Relaxed structures: P63/mmc CuScO2(11-22) on F-43m GaAs(110)

1 cell of CuScO2(11-22) on 3 of GaAs(110), with [1-100] along [001]; the film is strained by +1.6% and +1.4% in the plane and −1.1% along its normal. The learned potential PET-MAD placed the film on the substrate, for up to three pairs of terminations. DFT then relaxed up to 6 Å on each side of the interface, with the rest of the substrate held and the rest of the film rigid, and the same atoms of each slab alone.

The interface (36 As, 24 Cu, 36 Ga, 48 O and 24 Sc atoms), relaxed in r2SCAN+rVV10:
168
Lattice="0 5.6497 0 -11.9848 0 0 0 0 56" pbc="T T F"
As -7.998 1.229 6.847
As -4.003 1.229 6.847
As -0.008 1.229 6.847
Ga -9.995 2.421 7.516
Ga -6 2.421 7.516
Ga -2.005 2.421 7.516
Ga -7.991 0.015 9.001
Ga -3.996 0.015 9.001
Ga -0.001 0.015 9.001
As -9.99 4.246 9.101
As -5.995 4.246 9.101
As -2 4.246 9.101
As -7.991 1.387 11.066
As -3.996 1.387 11.066
As -0.001 1.387 11.066
Ga -9.987 2.811 11.098
Ga -5.992 2.811 11.098
Ga -1.998 2.811 11.098
Ga -7.99 0 13.08
Ga -3.995 0 13.08
Ga 0 0 13.08
As -9.987 4.237 13.08
As -5.992 4.237 13.08
As -1.997 4.237 13.08
As -7.99 1.412 15.077
As -3.995 1.412 15.077
As 0 1.412 15.077
Ga -9.987 2.825 15.077
Ga -5.992 2.825 15.077
Ga -1.997 2.825 15.077
Ga -7.99 0 17.075
Ga -3.995 0 17.075
Ga 0 0 17.075
As -9.987 4.237 17.075
As -5.992 4.237 17.075
As -1.997 4.237 17.075
As -7.99 1.412 19.072
As -3.995 1.412 19.072
As 0 1.412 19.072
Ga -9.987 2.825 19.072
Ga -5.992 2.825 19.072
Ga -1.997 2.825 19.072
Ga -7.99 0 21.07
Ga -3.995 0 21.07
Ga 0 0 21.07
As -9.987 4.237 21.07
As -5.992 4.237 21.07
As -1.997 4.237 21.07
As -7.99 1.412 23.067
As -3.995 1.412 23.067
As 0 1.412 23.067
Ga -9.987 2.825 23.067
Ga -5.992 2.825 23.067
Ga -1.997 2.825 23.067
Ga -0.003 5.649 25.036
Ga -8.002 0.003 25.055
As -9.995 4.237 25.073
As -6.012 4.232 25.073
As -2.001 4.241 25.062
Ga -4.01 5.644 25.075
As -0.011 1.392 27.017
As -8.03 1.462 27.058
As -3.991 1.454 27.058
Ga -5.98 2.841 27.096
Ga -1.989 2.823 27.057
Ga -10.047 2.853 27.099
Ga -8.085 5.317 28.662
Ga -0.055 5.475 28.885
Ga -3.967 0.001 28.991
As -2.059 4.105 29.097
As -6.01 4.241 29.102
As -10.053 4.068 29.267
O -0.203 0.978 30.35
Cu -1.988 0.87 30.845
O -3.845 0.547 30.919
Cu -1.774 3.546 31.337
Sc -11.046 2.103 31.464
Sc -4.828 4.318 31.573
O -5.786 2.632 32.03
O -11.966 3.645 32.125
Cu -7.55 2.744 32.33
O -9.363 2.79 32.558
O -3.302 3.483 32.567
Sc -4.257 1.604 32.798
O -11.165 0.832 33.139
Sc -10.476 4.522 33.089
O -5.218 5.389 33.24
Cu -0.98 0.765 33.58
Cu -6.991 5.394 33.697
O -2.738 0.666 34.056
O -8.784 5.45 34.056
Sc -9.649 1.697 34.37
Sc -3.675 4.43 34.403
O -4.658 2.561 34.727
O -10.677 3.546 34.84
Cu -6.435 2.595 35.16
Cu -0.448 3.515 35.321
O -8.212 2.621 35.607
O -2.237 3.52 35.619
Sc -3.213 1.634 35.888
Sc -9.154 4.507 35.932
O -10.165 0.731 36.198
O -4.178 5.416 36.215
Cu -11.939 0.723 36.666
Cu -5.947 5.441 36.666
O -1.735 0.72 37.145
O -7.727 5.435 37.145
Sc -8.72 1.662 37.432
Sc -2.728 4.49 37.431
O -3.724 2.608 37.719
O -9.716 3.537 37.719
Cu -5.505 2.616 38.194
Cu -11.497 3.548 38.194
O -7.285 2.61 38.673
O -1.293 3.544 38.673
Sc -2.286 1.665 38.959
Sc -8.278 4.487 38.96
O -9.273 0.712 39.247
O -3.281 5.432 39.247
Cu -11.054 0.723 39.722
Cu -5.063 5.441 39.721
O -0.85 0.72 40.201
O -6.843 5.435 40.201
Sc -7.836 1.662 40.488
Sc -1.844 4.49 40.486
O -2.839 2.608 40.774
O -8.831 3.537 40.775
Cu -4.62 2.616 41.249
Cu -10.612 3.548 41.249
O -6.4 2.61 41.729
O -0.408 3.544 41.729
Sc -1.401 1.665 42.014
Sc -7.393 4.487 42.016
O -8.389 0.712 42.303
O -2.397 5.432 42.302
Cu -10.17 0.723 42.777
Cu -4.178 5.441 42.777
O -11.951 0.72 43.256
O -5.958 5.435 43.257
Sc -6.953 1.662 43.506
Sc -0.927 4.493 43.573
O -1.91 2.61 43.833
O -7.918 3.541 43.835
Cu -3.687 2.63 44.234
Cu -9.694 3.528 44.308
O -5.466 2.651 44.684
O -11.469 3.537 44.758
Sc -0.468 1.667 45.021
Sc -6.517 4.509 45.086
O -7.399 0.742 45.377
O -1.408 5.438 45.373
Cu -9.185 0.778 45.754
Cu -3.176 5.497 45.871
O -10.942 0.711 46.242
O -5.004 5.434 46.261
Sc -5.808 1.724 46.419
Sc -11.897 4.482 46.706
O -0.922 2.597 46.897
O -6.889 3.494 46.923
Cu -8.714 3.418 47.176
Cu -2.689 2.37 47.326
O -4.459 2.449 47.65
O -10.451 3.367 47.691
Sc -11.495 1.653 47.922
Sc -5.035 4.296 47.994
O -0.459 5.594 48.334
Cu -2.268 5.464 48.632
O -3.947 5.208 49.167

The strained slab of P63/mmc CuScO2(11-22) alone (24 Cu, 48 O and 24 Sc atoms), relaxed in r2SCAN+rVV10:
96
Lattice="0 5.6497 0 -11.9848 0 0 0 0 32" pbc="T T F"
O -0.227 0.95 6.565
Cu -1.914 0.725 7.099
O -3.715 0.578 7.411
Sc -11.167 1.884 7.749
Sc -4.68 4.535 7.814
O -5.722 2.819 8.048
O -11.728 3.74 8.085
Cu -7.465 2.767 8.538
Cu -1.498 3.81 8.463
O -9.288 2.689 8.794
O -3.271 3.596 8.847
Sc -4.269 1.701 9.021
Sc -10.369 4.453 9.313
O -11.172 0.743 9.478
O -5.232 5.476 9.497
Cu -1.014 0.676 9.857
Cu -6.984 5.399 9.988
O -8.769 5.427 10.347
O -2.78 0.736 10.363
Sc -9.644 1.67 10.629
Sc -3.734 4.52 10.714
O -4.703 2.643 10.977
O -10.705 3.518 11.05
Cu -6.475 2.651 11.419
Cu -0.498 3.559 11.495
O -8.248 2.636 11.891
O -2.277 3.573 11.895
Sc -3.255 1.691 12.157
Sc -9.215 4.515 12.218
O -10.209 0.739 12.472
O -4.228 5.469 12.508
Cu -0.003 0.749 12.946
Cu -5.997 5.468 12.945
O -1.784 0.746 13.425
O -7.777 5.462 13.425
Sc -8.77 1.688 13.712
Sc -2.777 4.517 13.71
O -3.773 2.634 13.998
O -9.765 3.564 13.999
Cu -5.554 2.643 14.473
Cu -11.546 3.574 14.474
O -7.334 2.637 14.953
O -1.342 3.571 14.953
Sc -2.335 1.692 15.238
Sc -8.327 4.513 15.24
O -9.322 0.739 15.527
O -3.331 5.459 15.526
Cu -11.104 0.749 16.001
Cu -5.112 5.468 16.001
O -0.9 0.746 16.48
O -6.892 5.462 16.481
Sc -7.885 1.688 16.768
Sc -1.893 4.516 16.766
O -2.888 2.634 17.054
O -8.88 3.564 17.055
Cu -4.67 2.643 17.529
Cu -10.661 3.574 17.529
O -6.45 2.637 18.008
O -0.457 3.571 18.008
Sc -1.45 1.692 18.294
Sc -7.443 4.513 18.295
O -8.438 0.739 18.583
O -2.446 5.459 18.582
Cu -10.219 0.749 19.057
Cu -4.227 5.468 19.057
O -0.015 0.746 19.536
O -6.007 5.462 19.536
Sc -7.002 1.688 19.786
Sc -0.976 4.519 19.853
O -1.959 2.636 20.112
O -7.967 3.567 20.115
Cu -3.737 2.656 20.514
Cu -9.743 3.554 20.588
O -5.515 2.677 20.963
O -11.519 3.563 21.038
Sc -0.517 1.694 21.301
Sc -6.566 4.536 21.366
O -7.448 0.769 21.657
O -1.458 5.465 21.653
Cu -9.234 0.805 22.033
Cu -3.225 5.524 22.151
O -10.991 0.737 22.522
O -5.053 5.46 22.541
Sc -5.858 1.751 22.699
Sc -11.946 4.509 22.986
O -0.972 2.623 23.176
O -6.939 3.52 23.203
Cu -8.763 3.445 23.456
Cu -2.738 2.396 23.606
O -4.508 2.475 23.93
O -10.5 3.394 23.971
Sc -11.544 1.679 24.202
Sc -5.084 4.322 24.274
O -0.508 5.62 24.614
Cu -2.317 5.491 24.912
O -3.997 5.234 25.447

The interface (36 As, 24 Cu, 36 Ga, 48 O and 24 Sc atoms), relaxed in r2SCAN+rVV10:
168
Lattice="0 5.6497 0 -11.9848 0 0 0 0 56" pbc="T T F"
As -7.998 1.229 7.271
As -4.003 1.229 7.271
As -0.008 1.229 7.271
Ga -9.995 2.421 7.94
Ga -6 2.421 7.94
Ga -2.005 2.421 7.94
Ga -7.991 0.015 9.424
Ga -3.996 0.015 9.424
Ga -0.001 0.015 9.424
As -9.99 4.246 9.524
As -5.995 4.246 9.524
As -2 4.246 9.524
As -7.991 1.387 11.49
As -3.996 1.387 11.49
As -0.001 1.387 11.49
Ga -9.987 2.811 11.521
Ga -5.992 2.811 11.521
Ga -1.998 2.811 11.521
Ga -7.99 0 13.503
Ga -3.995 0 13.503
Ga 0 0 13.503
As -9.987 4.237 13.503
As -5.992 4.237 13.503
As -1.997 4.237 13.503
As -7.99 1.412 15.501
As -3.995 1.412 15.501
As 0 1.412 15.501
Ga -9.987 2.825 15.501
Ga -5.992 2.825 15.501
Ga -1.997 2.825 15.501
Ga -7.99 0 17.498
Ga -3.995 0 17.498
Ga 0 0 17.498
As -9.987 4.237 17.498
As -5.992 4.237 17.498
As -1.997 4.237 17.498
As -7.99 1.412 19.496
As -3.995 1.412 19.496
As 0 1.412 19.496
Ga -9.987 2.825 19.496
Ga -5.992 2.825 19.496
Ga -1.997 2.825 19.496
Ga -7.99 0 21.493
Ga -3.995 0 21.493
Ga 0 0 21.493
As -9.987 4.237 21.493
As -5.992 4.237 21.493
As -1.997 4.237 21.493
As -7.99 1.412 23.491
As -3.995 1.412 23.491
As 0 1.412 23.491
Ga -9.987 2.825 23.491
Ga -5.992 2.825 23.491
Ga -1.997 2.825 23.491
Ga -7.998 0.039 25.531
As -9.96 4.247 25.471
As -6.021 4.227 25.491
As -1.992 4.242 25.465
Ga -11.962 5.648 25.492
Ga -4.005 5.617 25.458
As -4.023 1.423 27.438
As -11.913 1.502 27.437
Ga -1.971 2.799 27.428
Ga -6.07 2.765 27.457
Ga -9.935 2.94 27.532
As -8.04 1.336 27.63
Ga -4.038 5.266 29.026
Ga -11.98 0.125 29.415
As -1.923 4.221 29.403
As -5.928 3.898 29.583
As -10.047 4.218 29.618
Ga -7.806 5.441 29.658
Cu -11.094 2.45 30.727
O -7.215 0.645 31.199
O -0.287 1.022 31.18
Sc -7.311 2.515 31.839
Sc -1.446 5.014 31.938
O -8.396 4.061 32.321
O -2.367 3.309 32.402
Cu -10.158 4.04 32.634
Cu -4.11 3.371 32.757
O -5.907 3.41 32.976
O -11.938 4.171 32.974
Sc -0.901 2.283 33.233
Sc -7.064 5.276 33.185
O -1.879 0.447 33.581
O -7.847 1.519 33.628
Cu -3.663 0.473 34.04
Cu -9.626 1.492 34.059
O -5.449 0.527 34.395
O -11.403 1.354 34.461
Sc -6.383 2.423 34.801
Sc -0.388 5.137 34.827
O -1.343 3.244 35.098
O -7.366 4.309 35.09
Cu -3.13 3.285 35.53
Cu -9.132 4.252 35.549
O -4.904 3.337 35.992
O -10.909 4.226 35.99
Sc -11.869 2.342 36.289
Sc -5.881 5.216 36.257
O -0.871 0.471 36.597
O -6.858 1.434 36.595
Cu -2.64 0.495 37.043
Cu -8.632 1.427 37.043
O -4.42 0.489 37.522
O -10.412 1.423 37.522
Sc -5.413 2.365 37.809
Sc -11.406 5.194 37.808
O -0.416 3.311 38.096
O -6.408 4.241 38.096
Cu -2.197 3.32 38.571
Cu -8.189 4.251 38.571
O -3.978 3.314 39.05
O -9.97 4.248 39.05
Sc -10.963 2.369 39.336
Sc -4.971 5.19 39.337
O -11.959 0.486 39.624
O -5.966 1.416 39.624
Cu -1.755 0.495 40.098
Cu -7.747 1.427 40.099
O -3.535 0.489 40.578
O -9.528 1.423 40.578
Sc -4.528 2.365 40.865
Sc -10.521 5.194 40.863
O -11.516 3.311 41.151
O -5.523 4.241 41.152
Cu -1.313 3.32 41.626
Cu -7.305 4.251 41.626
O -3.093 3.314 42.106
O -9.085 4.248 42.105
Sc -10.079 2.369 42.391
Sc -4.086 5.19 42.393
O -11.074 0.486 42.679
O -5.081 1.416 42.68
Cu -0.871 0.495 43.154
Cu -6.862 1.427 43.154
O -2.651 0.489 43.633
O -8.643 1.423 43.633
Sc -9.601 5.196 43.928
Sc -3.604 2.366 43.965
O -10.611 3.322 44.206
O -4.629 4.241 44.196
Cu -0.415 3.351 44.655
Cu -6.396 4.246 44.69
O -2.179 3.331 45.129
O -8.179 4.253 45.147
Sc -9.163 2.393 45.376
Sc -3.194 5.175 45.409
O -10.134 0.502 45.724
O -4.121 1.419 45.751
Cu -11.937 0.429 46.072
Cu -5.898 1.453 46.138
O -1.693 0.461 46.591
O -7.677 1.447 46.619
Sc -8.604 5.21 47.079
Sc -2.633 2.346 47.162
O -9.673 3.345 47.256
O -3.722 4.24 47.256
Cu -11.476 3.432 47.634
Cu -5.531 4.216 47.559
Cu -10.979 1.103 48.143
O -1.202 3.529 48.116
O -7.246 4.115 48.135
Sc -8.234 2.377 48.288
Sc -2.328 5.23 48.334
O -9.241 0.687 48.693
O -3.034 1.29 48.739

The strained slab of P63/mmc CuScO2(11-22) alone (24 Cu, 48 O and 24 Sc atoms), relaxed in r2SCAN+rVV10:
96
Lattice="0 5.6497 0 -11.9848 0 0 0 0 30.72" pbc="T T F"
O -6.498 0.613 6.726
O -0.296 1.217 6.769
Sc -7.204 2.325 7.144
Sc -1.282 5.167 7.173
Cu -10.543 0.817 7.297
O -2.284 3.443 7.348
O -8.327 4.018 7.363
Cu -10.031 4.139 7.836
Cu -3.998 3.361 7.912
O -5.803 3.311 8.204
O -11.831 4.201 8.21
Sc -6.88 5.207 8.311
Sc -0.925 2.34 8.388
O -1.845 0.45 8.847
O -7.828 1.437 8.884
Cu -3.617 0.446 9.338
Cu -9.573 1.449 9.377
O -5.398 0.485 9.71
O -11.366 1.393 9.74
Sc -6.326 2.377 10.061
Sc -0.364 5.157 10.088
O -1.339 3.294 10.317
O -7.339 4.22 10.337
Cu -3.119 3.302 10.767
Cu -9.1 4.204 10.807
O -10.886 4.227 11.245
O -4.885 3.313 11.257
Sc -11.893 2.356 11.538
Sc -5.904 5.185 11.508
O -0.87 0.475 11.849
O -6.864 1.416 11.852
Cu -2.645 0.488 12.3
Cu -8.636 1.419 12.3
O -4.425 0.481 12.779
O -10.417 1.415 12.779
Sc -5.418 2.358 13.066
Sc -11.41 5.186 13.065
O -0.421 3.303 13.353
O -6.413 4.233 13.353
Cu -2.202 3.312 13.827
Cu -8.194 4.243 13.828
O -3.982 3.306 14.307
O -9.975 4.24 14.307
Sc -10.968 2.361 14.592
Sc -4.976 5.183 14.594
O -11.964 0.479 14.88
O -5.971 1.408 14.881
Cu -1.76 0.488 15.355
Cu -7.752 1.419 15.355
O -3.54 0.481 15.835
O -9.533 1.415 15.835
Sc -4.533 2.358 16.122
Sc -10.526 5.186 16.12
O -11.521 3.303 16.408
O -5.528 4.233 16.409
Cu -1.318 3.312 16.883
Cu -7.309 4.243 16.883
O -3.098 3.306 17.363
O -9.09 4.24 17.362
Sc -10.083 2.361 17.648
Sc -4.091 5.183 17.649
O -11.079 0.479 17.936
O -5.086 1.408 17.937
Cu -0.875 0.488 18.411
Cu -6.867 1.419 18.411
O -2.655 0.481 18.89
O -8.648 1.415 18.89
Sc -3.609 2.358 19.222
Sc -9.606 5.188 19.185
O -10.615 3.314 19.462
O -4.633 4.233 19.453
Cu -0.42 3.343 19.912
Cu -6.401 4.238 19.947
O -2.184 3.323 20.386
O -8.184 4.246 20.404
Sc -9.168 2.386 20.633
Sc -3.199 5.167 20.666
O -10.139 0.494 20.981
O -4.125 1.411 21.008
Cu -11.942 0.421 21.329
Cu -5.903 1.445 21.395
O -1.698 0.453 21.848
O -7.681 1.439 21.876
Sc -8.609 5.202 22.336
Sc -2.638 2.339 22.419
O -9.678 3.337 22.513
O -3.727 4.232 22.513
Cu -5.536 4.208 22.816
Cu -11.481 3.424 22.891
Cu -10.984 1.095 23.4
O -1.207 3.521 23.373
O -7.251 4.107 23.392
Sc -8.239 2.369 23.545
Sc -2.332 5.222 23.591
O -9.246 0.679 23.949
O -3.039 1.282 23.996

The interface (36 As, 24 Cu, 36 Ga, 48 O and 24 Sc atoms), relaxed in r2SCAN+rVV10:
168
Lattice="0 5.6497 0 -11.9848 0 0 0 0 56" pbc="T T F"
As -7.998 1.229 6.619
As -4.003 1.229 6.619
As -0.008 1.229 6.619
Ga -9.995 2.421 7.289
Ga -6 2.421 7.289
Ga -2.005 2.421 7.289
Ga -7.991 0.015 8.773
Ga -3.996 0.015 8.773
Ga -0.001 0.015 8.773
As -9.99 4.246 8.873
As -5.995 4.246 8.873
As -2 4.246 8.873
As -7.991 1.387 10.839
As -3.996 1.387 10.839
As -0.001 1.387 10.839
Ga -9.987 2.811 10.87
Ga -5.992 2.811 10.87
Ga -1.998 2.811 10.87
Ga -7.99 0 12.852
Ga -3.995 0 12.852
Ga 0 0 12.852
As -9.987 4.237 12.852
As -5.992 4.237 12.852
As -1.997 4.237 12.852
As -7.99 1.412 14.85
As -3.995 1.412 14.85
As 0 1.412 14.85
Ga -9.987 2.825 14.85
Ga -5.992 2.825 14.85
Ga -1.997 2.825 14.85
Ga -7.99 0 16.847
Ga -3.995 0 16.847
Ga 0 0 16.847
As -9.987 4.237 16.847
As -5.992 4.237 16.847
As -1.997 4.237 16.847
As -7.99 1.412 18.845
As -3.995 1.412 18.845
As 0 1.412 18.845
Ga -9.987 2.825 18.845
Ga -5.992 2.825 18.845
Ga -1.997 2.825 18.845
Ga -7.99 0 20.842
Ga -3.995 0 20.842
Ga 0 0 20.842
As -9.987 4.237 20.842
As -5.992 4.237 20.842
As -1.997 4.237 20.842
As -7.99 1.412 22.84
As -3.995 1.412 22.84
As 0 1.412 22.84
Ga -9.987 2.825 22.84
Ga -5.992 2.825 22.84
Ga -1.997 2.825 22.84
Ga -4.009 0.011 24.843
As -2.014 4.229 24.847
As -9.989 4.269 24.77
Ga -0.027 5.643 24.82
Ga -7.956 0.001 24.855
As -5.982 4.213 24.879
Ga -9.954 2.801 26.688
As -0.012 1.411 26.829
As -7.987 1.409 26.864
As -4.01 1.467 26.855
Ga -1.997 2.863 26.891
Ga -6.048 2.882 26.97
Ga -0.035 5.236 28.443
Ga -3.902 5.342 28.484
As -9.96 4.081 28.686
Ga -8.167 0.093 28.938
As -6.032 4.353 28.989
As -2.005 4.009 29.099
O -8.653 0.972 30.492
Cu -6.629 3.618 31.006
Sc -9.591 2.771 31.053
O -10.573 4.466 31.527
Cu -0.333 4.547 31.914
O -8.11 3.668 32.096
O -2.119 4.597 32.182
Sc -9.113 5.579 32.34
Sc -3.046 2.848 32.5
O -4.093 1.14 32.706
O -10.079 1.77 32.74
Cu -5.835 1.045 33.163
Cu -11.839 1.85 33.221
O -7.619 0.915 33.575
O -1.646 1.88 33.566
Sc -2.721 0.019 33.796
Sc -8.611 2.777 33.956
O -3.621 3.752 34.205
O -9.567 4.66 34.235
Cu -11.372 4.672 34.645
Cu -5.372 3.691 34.7
O -7.146 3.728 35.109
O -1.17 4.697 35.1
Sc -2.109 2.821 35.439
Sc -8.106 5.618 35.397
O -3.107 0.953 35.718
O -9.102 1.832 35.734
Cu -4.878 0.953 36.185
Cu -10.876 1.854 36.191
O -6.654 0.924 36.639
O -0.662 1.858 36.639
Sc -7.647 2.803 36.925
Sc -1.655 5.631 36.926
O -2.65 3.756 37.213
O -8.643 4.686 37.213
Cu -4.431 3.746 37.688
Cu -10.424 4.677 37.688
O -6.212 3.749 38.167
O -0.219 4.683 38.167
Sc -1.212 2.807 38.454
Sc -7.205 5.628 38.453
O -2.207 0.931 38.741
O -8.2 1.861 38.741
Cu -3.989 0.921 39.216
Cu -9.982 1.852 39.215
O -5.769 0.924 39.695
O -11.762 1.858 39.695
Sc -6.763 2.803 39.98
Sc -0.77 5.631 39.982
O -1.765 3.756 40.269
O -7.758 4.686 40.268
Cu -3.546 3.746 40.743
Cu -9.539 4.677 40.743
O -5.327 3.749 41.223
O -11.319 4.683 41.223
Sc -0.328 2.807 41.51
Sc -6.32 5.628 41.508
O -1.323 0.931 41.797
O -7.316 1.861 41.796
Cu -3.104 0.921 42.271
Cu -9.097 1.852 42.271
O -4.885 0.924 42.75
O -10.877 1.858 42.751
Sc -5.878 2.803 43.036
Sc -11.87 5.631 43.038
O -0.88 3.756 43.325
O -6.873 4.686 43.324
Cu -2.662 3.78 43.766
Cu -8.643 4.696 43.784
O -10.418 4.689 44.232
O -4.435 3.766 44.25
Sc -5.444 5.628 44.503
Sc -11.348 2.822 44.589
O -0.405 0.928 44.846
O -6.369 1.864 44.85
Cu -2.188 0.878 45.234
Cu -8.148 1.835 45.329
O -3.938 0.93 45.738
O -9.938 1.855 45.743
Sc -10.877 5.642 46.043
Sc -4.901 2.816 46.174
O -11.93 3.764 46.37
O -5.921 4.687 46.371
Cu -1.74 3.895 46.727
Cu -7.712 4.782 46.763
Cu -1.081 1.688 47.225
O -3.476 3.935 47.218
O -9.47 4.694 47.236
Sc -4.517 5.647 47.416
O -5.466 1.71 47.804
Sc -10.305 2.802 47.823
O -11.479 0.931 47.873
Cu -7.258 1.634 48.131
O -8.952 1.583 48.737
Sc -10.127 5.58 48.972
O -10.778 3.846 49.382

The strained slab of P63/mmc CuScO2(11-22) alone (24 Cu, 48 O and 24 Sc atoms), relaxed in r2SCAN+rVV10:
96
Lattice="0 5.6497 0 -11.9848 0 0 0 0 32" pbc="T T F"
O -8.799 1.014 6.595
Sc -9.412 2.764 7.01
O -10.604 4.389 7.261
Cu -0.319 4.459 7.828
O -8.058 3.763 8.094
O -2.102 4.54 8.176
Sc -9.25 5.624 8.161
Sc -3.032 2.826 8.566
Cu -6.463 4.487 8.747
O -4.078 1.121 8.78
O -10.065 1.872 8.761
Cu -11.816 1.971 9.248
Cu -5.811 1.059 9.257
O -7.596 0.949 9.613
O -1.626 1.872 9.612
Sc -2.646 5.644 9.807
Sc -8.65 2.818 9.935
O -9.597 4.677 10.239
O -3.608 3.755 10.253
Cu -11.384 4.657 10.654
Cu -5.356 3.727 10.756
O -7.134 3.757 11.149
O -1.177 4.692 11.129
Sc -8.18 5.647 11.396
Sc -2.103 2.808 11.475
O -3.119 0.944 11.736
O -9.116 1.864 11.75
Cu -4.89 0.952 12.212
Cu -10.889 1.878 12.203
O -6.668 0.926 12.661
O -0.676 1.86 12.661
Sc -7.662 2.805 12.947
Sc -1.669 5.633 12.948
O -2.664 3.758 13.236
O -8.657 4.688 13.235
Cu -4.445 3.748 13.71
Cu -10.438 4.679 13.71
O -6.226 3.751 14.189
O -0.234 4.685 14.189
Sc -1.227 2.808 14.476
Sc -7.219 5.63 14.475
O -2.222 0.933 14.763
O -8.215 1.863 14.763
Cu -4.003 0.923 15.238
Cu -9.996 1.854 15.237
O -5.784 0.926 15.717
O -11.776 1.86 15.717
Sc -6.777 2.805 16.002
Sc -0.784 5.633 16.004
O -1.78 3.758 16.291
O -7.772 4.688 16.291
Cu -3.561 3.748 16.765
Cu -9.554 4.679 16.765
O -5.341 3.751 17.245
O -11.334 4.685 17.245
Sc -0.342 2.808 17.532
Sc -6.335 5.63 17.53
O -1.337 0.933 17.819
O -7.33 1.863 17.818
Cu -3.118 0.923 18.293
Cu -9.111 1.854 18.293
O -4.899 0.926 18.772
O -10.891 1.86 18.773
Sc -5.892 2.805 19.058
Sc -11.885 5.633 19.06
O -0.895 3.758 19.347
O -6.888 4.688 19.346
Cu -2.676 3.782 19.788
Cu -8.658 4.698 19.806
O -4.45 3.768 20.272
O -10.432 4.691 20.254
Sc -5.458 5.629 20.525
Sc -11.363 2.824 20.611
O -0.42 0.93 20.868
O -6.383 1.866 20.872
Cu -2.203 0.879 21.256
Cu -8.163 1.837 21.351
O -3.953 0.932 21.76
O -9.953 1.857 21.765
Sc -10.892 5.644 22.065
Sc -4.915 2.818 22.197
O -11.944 3.766 22.392
O -5.936 4.689 22.393
Cu -1.754 3.897 22.749
Cu -7.727 4.784 22.785
Cu -1.096 1.69 23.247
O -3.49 3.937 23.24
O -9.484 4.696 23.258
Sc -4.531 5.649 23.438
O -5.481 1.712 23.826
Sc -10.32 2.804 23.845
O -11.493 0.933 23.895
Cu -7.272 1.636 24.153
O -8.966 1.585 24.759
Sc -10.142 5.582 24.994
O -10.792 3.848 25.404
